Relaxed surfaces of Ag2CdGeTe3Se (Cm)

Miller indices refer to the conventional cell with roughly a = 8.9 Å, b = 9.0 Å, c = 7.7 Å, beta = 124.9°. A slab's termination, or an adsorbate's site, needn't be the most stable one. Unless it was free, the lattice is the bulk crystal's, which may come from another functional.

A (010) slab (6 Ag, 3 Cd, 3 Ge, 3 Se and 9 Te atoms), relaxed in r2SCAN+rVV10:
24
Lattice="7.5714 0 0 -2.6363 7.1943 0 0 0 27.403" pbc="T T F"
Te 2.893 1.119 7.11
Ag 0.501 0.665 7.999
Te 1.436 4.567 8.884
Ge 1.127 7.187 9.195
Se 6.071 0.802 9.446
Cd -0.863 3.359 9.864
Te 2.554 0.752 11.384
Ag 1.999 3.497 11.351
Ag 4.917 7.024 11.381
Te 4.8 4.31 11.655
Te 6.465 0.931 13.702
Ge 6.216 3.539 13.702
Se 0.97 4.247 13.702
Cd 1.214 6.961 13.702
Te 4.8 4.31 15.748
Te 2.554 0.752 16.019
Ag 4.917 7.024 16.022
Ag 1.999 3.497 16.052
Cd -0.863 3.359 17.539
Se 6.071 0.802 17.957
Ge 1.127 7.187 18.208
Te 1.436 4.567 18.519
Ag 0.501 0.665 19.404
Te 2.893 1.119 20.293

A (221) slab (10 Ag, 5 Cd, 5 Ge, 5 Se and 15 Te atoms), relaxed in r2SCAN+rVV10 with the first 8 atoms held:
40
Lattice="6.215 0 0 0.2943 17.5388 0 0 0 23.4378" pbc="T T F"
Te 3.152 14.496 11.628
Ag 5.096 16.458 11.624
Te 3.247 1.215 11.675
Ge 4.61 3.437 11.658
Se 3.249 5.418 11.672
Cd 4.82 12.178 11.719
Ag 4.75 7.551 11.764
Te 3.196 9.848 11.813
Te 2.971 1.281 6.713
Se 3.386 9.908 6.928
Te 2.945 5.94 7.199
Te 3.037 14.431 7.311
Ag 3.966 3.508 7.838
Ge 4.132 8.034 8.029
Ag 4.298 12.107 7.955
Cd 4.542 16.784 7.993
Ag 1.952 1.185 9.223
Ag 2.228 10.036 9.254
Te 6.103 3.196 9.528
Te 6.231 8.094 9.475
Te 0.342 12.162 9.454
Ge 1.637 14.441 9.458
Cd 1.464 5.5 9.611
Se 0.48 16.538 9.553
Cd 1.388 1.323 13.816
Te 6.128 3.7 13.787
Ge 1.492 10.027 13.843
Se 0.279 12.111 13.829
Te 0.306 7.699 13.876
Te 6.463 16.351 14.027
Ag 2.241 5.495 14.12
Ag 2.065 14.071 14.154
Ag 4.357 12.257 15.282
Ge 4.366 16.605 15.433
Ag 4.004 3.37 15.478
Cd 4.194 7.587 15.503
Se 3.006 1.017 16.028
Te 2.876 10.081 16.012
Te 3.439 14.526 16.493
Te 2.955 5.494 16.736

A (130) slab (8 Ag, 4 Cd, 4 Ge, 4 Se and 12 Te atoms), relaxed in r2SCAN+rVV10 with the first 12 atoms held:
32
Lattice="7.5714 0 0 -0.1688 11.6642 0 0 0 24.7968" pbc="T T F"
Te 3.934 9.297 10.4
Cd 1.282 8.314 10.804
Te 2.563 1.543 11.039
Ag 7.505 0.728 11.373
Se 1.114 5.803 11.834
Ge 6.417 5.066 12.136
Te -0.074 9.985 12.661
Ag 4.868 9.17 12.996
Te 6.571 2.641 13.131
Cd 3.918 1.658 13.534
Te 5.03 6.551 13.769
Ag 2.401 5.736 14.103
Te 2.403 0.567 7.266
Te 1.735 3.294 7.471
Te 0.68 7.906 8.099
Ag 0.281 10.536 8.29
Cd 6.923 3.173 8.889
Se 6.199 0.626 9.024
Ag 5.846 7.806 9.216
Ge 3.907 0.076 9.444
Te 5.13 5.087 9.863
Ag 2.382 4.17 10.12
Se 3.544 10.796 14.532
Ge 1.258 10.026 14.91
Te 2.683 3.349 15.444
Cd 6.961 6.161 15.74
Ag 0.063 2.292 15.779
Te 1.687 7.68 16.013
Ag 5.427 0.119 16.17
Te 0.241 11.414 16.825
Ge 4.741 2.535 16.938
Se 6.441 4.136 17.329

A (221) slab (16 Ag, 8 Cd, 8 Ge, 8 Se and 24 Te atoms), relaxed in r2SCAN+rVV10 with the first 23 atoms held:
64
Lattice="6.215 0 0 0.2943 17.5388 0 0 0 30.0745" pbc="T T F"
Ag 4.75 7.551 11.764
Te 3.196 9.848 11.813
Te 6.067 3.545 13.84
Ag 1.795 5.506 13.837
Cd 1.52 1.227 13.932
Te 0.241 7.803 13.887
Ge 1.604 10.024 13.87
Se 0.243 12.006 13.884
Ag 1.744 14.139 13.976
Te 6.405 16.435 14.026
Ag 5.004 12.094 16.049
Se 3.158 1.055 16.096
Cd 4.729 7.815 16.144
Te 3.061 10.133 16.053
Te 3.45 14.39 16.099
Ge 4.813 16.612 16.082
Ag 4.658 3.187 16.188
Te 3.105 5.484 16.238
Ag 1.703 1.143 18.261
Te 0.149 3.439 18.311
Ge 1.513 5.661 18.294
Se 0.151 7.642 18.308
Te 6.27 16.72 18.265
Te 3.082 1.272 6.697
Se 3.441 9.924 6.947
Te 2.959 5.958 7.167
Te 3.061 14.443 7.305
Ag 3.989 3.537 7.825
Ge 4.165 8.03 8.028
Ag 4.343 12.137 7.968
Cd 4.604 16.759 8.008
Ag 1.864 1.147 9.104
Ag 2.218 10.02 9.239
Te 6.107 3.215 9.535
Te 6.256 8.07 9.488
Te 0.39 12.175 9.462
Ge 1.712 14.444 9.49
Cd 1.514 5.488 9.591
Se 0.503 16.522 9.608
Te 3.126 1.292 11.601
Te 3.218 14.487 11.65
Ag 5.031 16.591 11.631
Ge 4.623 3.414 11.667
Se 3.268 5.417 11.667
Cd 4.868 12.165 11.709
Cd 1.706 14.382 18.339
Ag 1.677 9.768 18.446
Te 6.299 12.057 18.46
Te 3.031 5.906 20.423
Se 3.407 14.318 20.448
Cd 4.524 3.543 20.475
Te 3.451 9.926 20.512
Ge 4.648 12.249 20.501
Te 3.092 1.029 20.642
Ag 5.353 7.704 20.749
Ag 5.177 16.271 20.795
Ag 1.291 14.446 21.925
Ge 0.996 1.277 22.06
Ag 0.903 5.58 22.112
Cd 1.114 9.818 22.133
Se 6.142 3.223 22.673
Te 6.003 12.3 22.692
Te 0.37 16.73 23.11
Te 6.088 7.718 23.359
